Relaxed structures from a DFT study of gaseous Cu(hfac); name: (hexafluoroacetylacetonato)copper

They can include metastable forms and fragments. An ion may have rearranged or come apart. Learned potentials proposed many of the starting structures.

The neutral form of Cu(hfac) (5 C, 1 Cu, 6 F, 1 H and 2 O atoms, singlet), relaxed in ωB97X-D3(BJ):
15
pbc="F F F"
Cu 2.372 -1.223 -0.877
F -0.672 0.931 2.623
C 0.52 0.329 2.489
F 0.531 -0.744 3.296
F 1.461 1.184 2.918
C 0.826 -0.11 1.034
O 1.965 -0.637 0.925
C -0.168 0.112 0.061
C -0.102 -0.234 -1.303
C -1.336 0.081 -2.187
F -1.85 -1.063 -2.667
F -0.973 0.845 -3.228
F -2.312 0.724 -1.527
O 0.821 -0.79 -1.956
H -1.082 0.593 0.398

The cation of Cu(hfac) (5 C, 1 Cu, 6 F, 1 H and 2 O atoms, charge +1, doublet), relaxed in ωB97X-D3(BJ):
15
pbc="F F F"
Cu 2.333 -1.218 -0.858
F -0.601 0.946 2.702
C 0.563 0.331 2.516
F 0.609 -0.769 3.266
F 1.558 1.147 2.855
C 0.739 -0.081 1.026
O 1.868 -0.634 0.802
C -0.28 0.158 0.102
C -0.16 -0.208 -1.24
C -1.324 0.063 -2.236
F -1.752 -1.104 -2.714
F -0.867 0.816 -3.234
F -2.327 0.69 -1.631
O 0.837 -0.779 -1.797
H -1.196 0.643 0.438

The anion of Cu(hfac) (5 C, 1 Cu, 6 F, 1 H and 2 O atoms, charge -1, doublet), relaxed in ωB97X-D3(BJ):
15
pbc="F F F"
Cu 2.226 -1.175 -0.823
F -0.699 0.896 2.602
C 0.523 0.32 2.46
F 0.553 -0.707 3.358
F 1.418 1.231 2.94
C 0.846 -0.128 1.056
O 2.056 -0.677 0.993
C -0.116 0.071 0.042
C -0.102 -0.249 -1.332
C -1.311 0.091 -2.169
F -1.897 -1.014 -2.717
F -1.005 0.889 -3.232
F -2.3 0.735 -1.496
O 0.838 -0.843 -2.064
H -1.031 0.558 0.381
